Relaxed structures from a DFT study of randomly placed Si atoms on Hf sites in HfN (Fm-3m); 2.9 per 100 lattice sites, or 6% of the Hf sites

They can include metastable forms, forms that only their symmetry keeps from distorting, and reference structures, such as a clean host or a free molecule. Many lattices were held, and may come from another functional. Learned potentials proposed many of the starting structures, and made any amorphous part.

A periodic cell (98 Hf, 104 N and 6 Si atoms), relaxed in PBEsol with the lattice free:
208
Lattice="6.7035 -8.9366 6.7133 -11.1765 -6.7038 0.0023 4.4692 -6.6977 -11.1826" pbc="T T T"
Hf -2.257 -11.157 -8.955
Hf 2.241 -6.68 -8.953
N -4.469 -15.429 -8.937
N -6.455 -13.387 -8.937
Si -4.471 -13.399 -8.926
N -2.452 -13.409 -8.937
Hf -0.004 -13.412 -8.933
N -4.474 -11.425 -8.937
N 0.002 -11.184 -8.93
Hf 2.246 -11.147 -8.939
N -2.232 -8.925 -8.93
Hf -0.006 -8.942 -8.941
N 2.225 -8.92 -8.926
Hf 4.471 -8.916 -8.94
N -4.477 -13.411 -6.921
N -0.166 -18.015 -6.703
Si -2.175 -17.92 -6.699
N -2.213 -15.897 -6.704
Hf -4.456 -15.659 -6.688
Hf -0.007 -15.625 -6.708
N 2.224 -15.631 -6.711
Hf -2.225 -13.403 -6.698
N 0.006 -13.404 -6.71
Hf 2.223 -13.397 -6.686
N 4.474 -13.391 -6.708
Hf 6.696 -13.394 -6.707
N -6.693 -11.186 -6.73
Hf -4.469 -11.16 -6.716
N -2.235 -11.193 -6.719
Hf -0.001 -11.197 -6.69
N 2.244 -11.158 -6.712
N 6.948 -11.189 -6.708
Hf 4.453 -11.143 -6.702
N -4.474 -8.917 -6.724
Hf -2.23 -8.937 -6.706
Hf 2.245 -8.923 -6.719
N 4.481 -8.925 -6.719
N 0.007 -8.722 -6.714
Si 0.005 -6.694 -6.721
N 1.993 -6.698 -6.716
Hf 4.485 -6.709 -6.713
Hf 2.247 -4.475 -6.722
N -0.012 -20.109 -4.729
N -2.225 -17.881 -4.701
N 0.008 -6.701 -4.663
Hf 2.213 -20.087 -4.457
N 2.218 -17.861 -4.475
N 6.684 -17.866 -4.468
N -4.468 -15.646 -4.464
Hf -2.24 -15.642 -4.475
Hf 2.227 -15.647 -4.452
N 4.476 -15.632 -4.476
Hf 6.708 -15.633 -4.478
N 8.927 -15.621 -4.488
Hf 11.153 -15.626 -4.455
Hf -4.471 -13.418 -4.469
N -2.241 -13.401 -4.461
Hf -0.011 -13.4 -4.475
N 2.232 -13.415 -4.455
Hf 4.472 -13.402 -4.452
N 6.708 -13.398 -4.486
Hf -6.713 -11.175 -4.494
N -4.467 -11.177 -4.463
Hf -2.224 -11.172 -4.483
N 0.01 -11.165 -4.462
Hf 2.235 -11.167 -4.466
N 4.469 -11.163 -4.47
Hf 6.715 -11.166 -4.471
N -6.695 -8.933 -4.47
Hf -4.464 -8.938 -4.497
N -2.239 -8.943 -4.474
Hf 0 -8.936 -4.475
Hf 4.483 -8.929 -4.485
N -4.478 -6.703 -4.464
Hf -2.232 -6.709 -4.477
Hf 2.249 -6.693 -4.484
N 4.482 -6.703 -4.463
Hf 0.002 -4.47 -4.472
N 2.229 -4.462 -4.482
Hf 0.004 -17.885 -4.439
Hf 4.44 -17.864 -4.445
Hf 8.948 -13.406 -4.441
N -0.014 -15.636 -4.266
N 2.243 -8.928 -4.259
Hf 0.003 -20.104 -2.235
Hf -2.222 -17.891 -2.235
Hf 2.204 -17.87 -2.247
N -0.012 -17.601 -2.221
Hf -4.459 -15.65 -2.247
N -2.083 -15.645 -2.226
Si 0.008 -15.633 -2.232
N 1.974 -15.638 -2.23
Hf 4.461 -15.637 -2.227
N -0.001 -13.637 -2.23
N -4.472 -13.417 -2.232
Hf -2.23 -13.408 -2.246
Hf 2.232 -13.413 -2.226
N 4.484 -13.414 -2.228
Hf 6.716 -13.385 -2.247
N 8.929 -13.409 -2.214
N -6.706 -11.162 -2.225
Hf -4.464 -11.185 -2.228
N -2.233 -11.158 -2.231
Hf 0.013 -11.151 -2.241
Hf 4.466 -11.184 -2.243
N 6.708 -11.158 -2.224
N 2.239 -10.931 -2.233
N -8.95 -8.944 -2.236
Hf -6.728 -8.922 -2.23
N -4.456 -8.937 -2.232
Hf -2.224 -8.926 -2.243
N 0.237 -8.939 -2.236
Si 2.231 -8.929 -2.232
N 4.311 -8.937 -2.238
N 2.233 -6.924 -2.235
N -6.704 -6.7 -2.245
Hf -4.471 -6.697 -2.235
N -2.241 -6.697 -2.236
Hf 0.001 -6.702 -2.234
Hf 4.467 -6.706 -2.246
Hf -2.222 -4.475 -2.242
N 0.003 -4.455 -2.228
Hf 2.228 -4.449 -2.235
Hf -0.003 -2.247 -2.244
N 6.703 -15.633 -2.012
N 0.007 -15.631 -0.198
N 2.242 -8.934 -0.221
N -2.24 -17.865 -0.016
Hf -0.004 -17.883 -0.011
N -4.47 -15.651 -0.023
Hf -2.246 -15.629 0.011
Hf 2.229 -15.633 -0.005
N 4.711 -15.643 0.006
N 6.704 -13.617 -0.002
Hf -4.476 -13.418 -0.001
N -2.235 -13.401 -0.014
Hf -0.001 -13.395 0.012
N 2.221 -13.416 -0.005
Hf 4.456 -13.412 -0.007
Hf -6.709 -11.176 0.01
N -4.471 -11.179 -0.017
Hf -2.246 -11.18 0.017
N -0.001 -11.158 -0.013
Hf 2.245 -11.185 -0.001
N 4.476 -11.164 -0.009
Hf 6.703 -11.139 0.006
Hf -8.931 -8.94 0.008
N -6.709 -8.941 0.003
Hf -4.484 -8.943 0.032
N -2.248 -8.947 -0.005
Hf 0.004 -8.937 -0.002
Hf 4.479 -8.923 0.015
Hf -6.718 -6.71 0.012
N -4.472 -6.696 0.002
Hf -2.24 -6.707 -0.011
N 0.003 -6.697 -0.018
Hf 2.249 -6.69 0.02
N 4.473 -6.7 -0.027
N -6.714 -4.47 0
Hf -4.487 -4.458 0.019
N -2.245 -4.46 0.003
Hf 0.01 -4.456 0.012
N 2.234 -4.46 -0.008
Hf -2.234 -2.208 0.014
N 0.01 -2.228 0.003
N -8.949 -6.701 0.187
Hf -2.231 -17.878 2.238
Hf -4.48 -15.635 2.223
Hf -2.247 -13.402 2.236
Hf 2.232 -13.405 2.215
N 4.468 -13.4 2.23
Hf -4.484 -11.167 2.225
Hf -0.009 -11.174 2.22
Hf 4.461 -11.16 2.232
N 6.703 -11.173 2.235
Hf -6.699 -8.954 2.247
Hf -2.242 -8.945 2.232
Hf 2.237 -8.92 2.247
N -2.244 -6.7 2.242
Hf 0.015 -6.699 2.229
Hf 4.456 -6.708 2.219
N 0.006 -4.466 2.246
Hf 2.245 -4.493 2.236
N -2.243 -15.641 2.259
Hf -0.006 -15.631 2.257
N -0.002 -13.401 2.259
N -2.242 -11.176 2.261
N 2.22 -11.16 2.25
N -4.469 -8.938 2.27
N -0.005 -8.938 2.252
N 4.47 -8.935 2.262
N 2.232 -6.691 2.255
N -4.485 -13.402 2.483
N -6.704 -11.189 2.494
Hf -2.253 -15.624 4.467
N -4.495 -15.388 4.475
Si -4.506 -13.396 4.479
N -2.499 -13.393 4.475
Hf -0.027 -13.41 4.489
N 2.206 -13.403 4.476
Hf -2.25 -11.175 4.498
N -0.021 -11.175 4.477
Hf 2.229 -11.163 4.483
N 4.461 -11.161 4.481
Hf -0.018 -8.939 4.489
N 2.228 -8.93 4.475
Hf 4.469 -8.941 4.484
N 4.618 -6.553 4.477

A periodic cell (98 Hf, 104 N and 6 Si atoms), relaxed in PBEsol with the lattice free:
208
Lattice="-11.1664 -0.0035 -6.6976 -4.4762 8.9576 8.9509 4.4796 8.9557 -8.9473" pbc="T T T"
N -6.686 8.94 -13.425
Hf -4.457 8.957 -13.399
N -6.691 6.724 -11.169
Hf -4.461 6.706 -11.162
N -4.451 8.943 -11.165
Hf -6.694 8.956 -11.185
Hf -2.224 8.951 -11.181
N -6.703 11.197 -11.168
Hf -4.475 11.177 -11.163
N -8.918 8.938 -10.925
N 0.019 8.948 -10.941
Si -8.922 8.808 -9.058
N -6.698 4.463 -8.953
Hf -8.926 4.485 -8.946
Hf -6.677 6.711 -8.94
N -4.442 6.722 -8.947
Hf -2.224 6.719 -8.949
N -8.923 6.938 -8.934
N 0.031 6.918 -8.947
N -2.148 8.947 -8.948
Si 0.1 8.95 -8.941
N 2.024 8.948 -8.927
N -6.938 8.951 -8.937
Hf -4.476 8.959 -8.94
N 0.006 10.961 -8.938
Hf -6.678 11.197 -8.94
N -4.439 11.187 -8.942
Hf -2.227 11.186 -8.942
N -6.71 13.439 -8.93
Hf -8.927 13.482 -8.929
N -8.931 11.109 -8.843
N 0.006 8.939 -6.987
Si -8.94 10.847 -7.037
N -8.934 9.045 -6.818
N -11.165 2.252 -6.672
Hf -8.934 2.254 -6.704
N -6.699 2.258 -6.688
N -8.939 4.475 -6.699
Hf -6.709 4.482 -6.71
N -4.455 4.48 -6.697
Hf -2.21 4.478 -6.696
N -11.159 6.719 -6.699
Hf -8.93 6.702 -6.69
N -6.707 6.721 -6.707
Hf -4.477 6.737 -6.709
N -2.221 6.718 -6.718
Hf 0.033 6.706 -6.702
N 2.249 6.728 -6.736
Hf -6.673 8.951 -6.692
N -4.433 8.957 -6.723
Hf -2.213 8.957 -6.701
Hf 2.225 8.962 -6.685
N -10.731 11.201 -6.73
N -7.155 11.196 -6.72
Hf -4.43 11.193 -6.704
N -2.236 11.191 -6.706
Hf 0.021 11.183 -6.685
N 2.233 11.194 -6.705
Hf -11.145 13.426 -6.69
Hf -6.726 13.422 -6.708
N -4.459 13.433 -6.692
Hf -2.219 13.426 -6.705
N -8.931 13.742 -6.694
Si -8.93 15.646 -6.669
N -10.955 15.668 -6.686
N -6.901 15.673 -6.69
N -8.931 15.677 -4.653
Hf -11.189 2.225 -4.452
N -8.943 2.246 -4.476
Hf -6.697 2.224 -4.467
N -4.448 2.229 -4.468
N -11.17 4.485 -4.453
Hf -8.939 4.48 -4.472
N -6.702 4.48 -4.459
N -2.23 4.474 -4.463
Hf 0.017 4.497 -4.48
Hf -11.181 6.739 -4.453
N -8.946 6.722 -4.452
Hf -6.709 6.733 -4.476
N -4.46 6.72 -4.467
Hf -2.207 6.717 -4.482
N 0.012 6.743 -4.466
Hf 2.242 6.713 -4.503
N -2.244 8.937 -4.464
N -11.16 8.968 -4.451
N -6.71 8.962 -4.458
Hf -4.47 8.977 -4.501
Hf 0.014 8.951 -4.476
Hf -11.143 11.192 -4.505
Hf -6.737 11.191 -4.493
N -4.455 11.204 -4.468
Hf -2.202 11.182 -4.463
Hf 2.228 11.2 -4.478
N 0.011 11.457 -4.456
N -11.148 13.424 -4.477
Hf -8.931 13.411 -4.469
N -6.701 13.43 -4.472
Hf -4.493 13.431 -4.474
N -2.037 13.436 -4.462
Si 0.008 13.45 -4.454
N 2.021 13.457 -4.455
Hf -11.168 15.663 -4.458
Hf -6.692 15.671 -4.451
N -4.458 15.662 -4.479
Hf -4.465 4.465 -4.448
Hf -8.939 8.977 -4.424
N -8.936 11.186 -4.448
N 0.017 13.448 -2.428
N 0.292 8.955 -2.258
N -6.705 2.23 -2.228
Hf -4.464 2.237 -2.225
N -2.236 2.232 -2.216
Hf 0.018 2.228 -2.225
Hf -11.194 4.482 -2.204
N -8.96 4.479 -2.222
Hf -6.694 4.466 -2.204
N -4.463 4.48 -2.213
Hf -2.224 4.475 -2.232
N 0.008 4.47 -2.237
N -11.174 6.706 -2.234
Hf -8.957 6.732 -2.212
N -6.705 6.706 -2.227
Hf -4.465 6.71 -2.223
N -2.242 6.715 -2.231
Hf -0.003 6.722 -2.247
Hf -11.184 8.95 -2.214
N -8.939 8.969 -2.219
Hf -6.709 8.96 -2.235
N -4.445 8.955 -2.235
Hf -2.22 8.969 -2.243
N -13.397 9.214 -2.229
N -11.337 11.2 -2.229
Hf -8.928 11.2 -2.194
N -6.715 11.197 -2.227
Hf -4.461 11.202 -2.247
N -2.251 11.205 -2.237
Hf -0.018 11.191 -2.247
N -13.395 13.209 -2.233
Hf -11.165 13.438 -2.237
N -8.933 13.425 -2.23
Hf -6.705 13.437 -2.234
N -4.46 13.432 -2.23
Hf -2.204 13.426 -2.218
N -6.694 15.678 -2.218
Hf -4.461 15.664 -2.247
N -2.229 15.67 -2.223
Hf 0.014 15.7 -2.231
N -13.401 11.221 -0.241
Hf -2.23 2.235 0.014
Hf -8.958 4.458 0.034
N -6.712 4.482 0.013
Hf -4.468 4.471 0.001
N -2.233 4.495 0.003
Hf -0.007 4.474 0.003
Hf -11.197 6.717 0.01
N -8.941 6.709 0.021
Hf -6.7 6.711 0.019
N -4.467 6.695 0.011
Hf -2.229 6.743 0.022
Hf -4.451 8.949 0.027
Hf -13.42 8.956 0.021
N -11.184 8.958 0.014
Hf -8.945 8.953 0.017
N -6.697 8.957 0.013
N -2.261 8.954 -0.016
Hf -0.033 8.97 -0.005
Hf -11.188 11.194 0.026
N -8.935 11.199 0.029
Hf -6.693 11.198 0.025
N -4.438 11.203 -0.003
Hf -2.224 11.197 -0.023
Hf -8.941 13.448 0.002
N -6.686 13.431 0.011
Hf -4.436 13.424 0.007
N -2.221 13.425 -0.003
Hf -2.22 15.65 0.007
N -13.414 6.718 0.226
Hf -15.634 8.953 2.243
Hf -11.19 8.967 2.248
Hf -2.22 8.972 2.225
Hf -8.952 11.183 2.25
Hf -4.455 11.195 2.245
N -4.45 13.421 2.242
Hf -2.208 13.436 2.219
Hf -2.256 4.465 2.261
Hf -8.934 6.704 2.255
N -6.716 6.709 2.258
Hf -4.465 6.726 2.258
N -2.243 6.708 2.263
N -13.428 8.696 2.264
N -8.942 8.943 2.262
Hf -6.699 8.954 2.264
N -4.462 8.971 2.268
N -6.7 11.197 2.26
N -4.477 4.487 2.469
N -2.229 11.199 2.479
N -4.473 6.481 4.485
Hf -6.698 6.732 4.499
Hf -2.247 6.736 4.485
N -11.18 8.945 4.474
Hf -8.936 8.942 4.477
N -6.704 8.965 4.479
Hf -4.46 8.959 4.504
Hf -6.706 11.187 4.495
N -4.267 11.192 4.483
Si -2.23 11.197 4.462
Hf -6.691 8.951 6.708
N -4.465 8.968 6.723

A periodic cell (98 Hf, 104 N and 6 Si atoms), relaxed in PBEsol with the lattice free:
208
Lattice="0 -8.9492 8.9442 -4.488 8.97 8.9649 -13.4061 -2.2281 -2.2268" pbc="T T T"
N -13.415 -2.225 0.003
Hf -11.156 -2.229 0.012
N -8.93 -2.242 0.009
Hf -8.942 -0.035 -0.005
N -2.239 0.001 0.002
N -6.714 0.016 0.232
Hf -11.192 -4.477 2.24
N -8.731 -4.48 2.228
N -6.706 -2.55 2.236
Hf -4.475 -2.258 2.231
Hf -13.406 -2.238 2.243
N -11.18 -2.227 2.247
Hf -8.93 -2.24 2.246
N -2.234 -2.246 2.236
N -13.4 0.019 2.239
Hf -11.164 0.011 2.239
N -8.688 0.019 2.228
N -4.737 0 2.23
Hf -2.243 -0.018 2.234
Si -6.699 0.217 2.232
N -6.722 2.07 2.236
Hf -8.963 2.228 2.245
Hf -13.396 -6.706 2.254
N -13.416 -4.472 2.252
N -15.642 2.247 2.257
N -6.708 0.005 4.217
N -6.72 -4.481 4.323
Hf -8.928 -4.481 4.439
Hf -13.389 -8.928 4.494
N -13.416 -6.702 4.481
Hf -11.15 -6.699 4.499
N -8.928 -6.695 4.463
Hf -6.736 -6.703 4.494
N -2.24 -4.67 4.463
Hf -13.377 -4.477 4.498
N -11.151 -4.471 4.482
Hf -4.5 -4.489 4.492
Hf -6.702 -2.266 4.467
N -13.407 -2.233 4.494
Hf -11.155 -2.244 4.479
N -8.927 -2.236 4.471
N -4.478 -2.241 4.465
Hf -2.253 -2.226 4.458
N -15.643 0.01 4.486
Hf -13.409 0.012 4.479
N -11.183 0.003 4.483
Hf -8.937 0.002 4.471
Hf -4.47 -0.003 4.464
N -2.227 -0.009 4.469
Hf -15.653 2.246 4.488
N -8.94 2.24 4.469
N -4.476 2.243 4.476
Hf -2.25 2.23 4.47
N -13.411 2.253 4.489
Hf -11.167 2.253 4.468
Hf -6.71 2.263 4.486
N -15.656 4.497 4.495
Hf -8.947 4.477 4.485
N -2.256 -6.705 6.503
Hf -13.407 -11.161 6.712
N -8.926 -8.96 6.725
N -13.423 -8.933 6.724
Hf -11.148 -8.92 6.723
Hf -6.721 -8.915 6.695
Hf -13.402 -6.689 6.723
N -10.792 -6.683 6.739
N -7.1 -6.685 6.729
Hf -4.484 -6.696 6.708
N -8.934 -4.583 6.733
N -13.437 -4.458 6.724
Hf -11.185 -4.457 6.726
Hf -6.693 -4.471 6.734
N -4.441 -4.464 6.718
Hf -2.243 -4.473 6.699
Hf -4.51 -2.255 6.711
N -15.646 -2.215 6.719
Hf -13.38 -2.244 6.743
N -11.148 -2.227 6.725
Hf -8.932 -2.241 6.673
N -6.732 -2.236 6.721
N -2.237 -2.227 6.698
Hf -15.663 0.023 6.734
N -13.414 0.011 6.726
Hf -11.156 0.007 6.721
N -8.938 -0.021 6.733
Hf -6.717 -0.002 6.738
N -4.484 -0.003 6.723
Hf -2.256 0.005 6.69
Hf -8.948 2.239 6.714
N -6.712 2.244 6.743
Hf -4.476 2.243 6.714
N -15.664 2.254 6.725
Hf -13.422 2.259 6.736
N -11.189 2.251 6.718
Hf -15.649 4.492 6.742
N -13.408 4.484 6.723
Hf -11.177 4.489 6.704
N -8.959 4.496 6.706
Hf -6.735 4.49 6.72
N -4.484 4.496 6.717
Hf -13.411 6.704 6.737
N -11.196 6.74 6.739
Si -8.942 -6.392 7.037
N -8.94 -6.695 8.846
Hf -13.379 -8.919 8.944
Hf -4.488 -8.926 8.93
Hf -6.684 -6.672 8.935
Hf -4.477 -4.469 8.949
N -2.237 -4.472 8.948
N -4.442 -2.226 8.946
Hf -2.24 -2.234 8.946
N -6.733 0.003 8.945
N -11.157 -8.933 8.953
N -13.434 -6.694 8.956
Hf -11.183 -6.681 8.969
N -4.445 -6.711 8.955
Hf -2.246 -6.71 8.957
N -15.641 -4.451 8.96
Hf -13.396 -4.453 8.968
N -7.096 -4.452 8.963
N -10.823 -4.437 8.979
N -8.946 -2.338 9.018
Hf -15.648 -2.209 8.975
N -13.445 -2.212 8.961
Hf -11.21 -2.212 8.973
Hf -6.682 -2.231 8.963
N -15.648 0.025 8.967
Hf -13.407 0.005 8.973
N -11.177 0 8.973
Hf -8.95 0.026 8.97
Hf -4.505 -0.003 8.962
Hf -11.169 2.231 8.986
N -8.951 2.24 8.952
Hf -6.73 2.242 8.964
Hf -15.664 2.258 8.969
N -13.422 2.259 8.954
N -4.493 2.25 8.951
N -15.68 4.498 8.973
Hf -13.435 4.505 8.967
Hf -8.95 4.475 8.962
N -6.709 4.483 8.954
Hf -4.496 4.487 8.967
Hf -11.192 6.729 8.971
N -8.973 6.734 8.956
Hf -6.746 6.733 8.973
N -4.497 6.732 8.953
Si -8.953 -4.16 9.243
N -11.191 4.481 9.169
N -8.941 -4.366 11.072
Hf -13.372 -6.675 11.175
N -11.162 -6.695 11.189
Hf -4.48 -6.682 11.171
N -2.223 -6.718 11.17
Hf -11.2 -4.461 11.208
Hf -6.686 -4.456 11.194
N -4.442 -4.453 11.184
Hf -2.236 -4.473 11.186
Hf -15.663 -4.442 11.2
N -13.445 -4.446 11.208
N -15.634 -2.208 11.21
Hf -13.424 -2.21 11.196
N -10.895 -2.2 11.212
N -7.009 -2.235 11.198
Hf -4.489 -2.227 11.198
N -8.948 -0.209 11.209
Hf -15.636 0.038 11.21
N -13.438 0.025 11.218
Hf -11.185 0.037 11.218
Hf -6.704 0.024 11.196
N -4.466 0.013 11.193
Hf -8.975 2.246 11.212
Hf -4.504 2.241 11.198
N -15.645 2.262 11.211
Hf -13.415 2.252 11.17
N -11.201 2.506 11.214
Si -11.185 4.498 11.16
N -9.185 4.466 11.201
Hf -6.729 4.491 11.2
N -4.505 4.481 11.204
Hf -4.506 6.722 11.198
Si -8.952 -2.084 11.356
N -6.727 2.258 11.392
N -8.945 -2.216 13.235
Hf -13.403 -4.456 13.425
Hf -4.505 -4.46 13.402
N -11.173 -4.442 13.442
N -6.733 -4.436 13.424
Hf -15.659 -2.2 13.441
Hf -6.69 -2.229 13.422
N -4.466 -2.23 13.436
N -15.637 0.033 13.446
Hf -4.49 0.018 13.426
N -6.728 0.229 13.432
N -8.683 2.269 13.44
Si -6.729 2.264 13.442
N -4.735 2.261 13.444
N -13.439 -2.207 13.45
Hf -11.197 -2.19 13.454
N -11.213 0.034 13.453
Hf -13.413 0.058 13.473
Hf -8.983 0.071 13.465
N -15.65 -2.207 15.677
Hf -8.969 -2.192 15.69
N -6.735 -2.219 15.668
Hf -4.502 -2.208 15.651
N -8.954 0.034 15.673
Hf -6.737 0.03 15.676
N -4.49 0.028 15.667
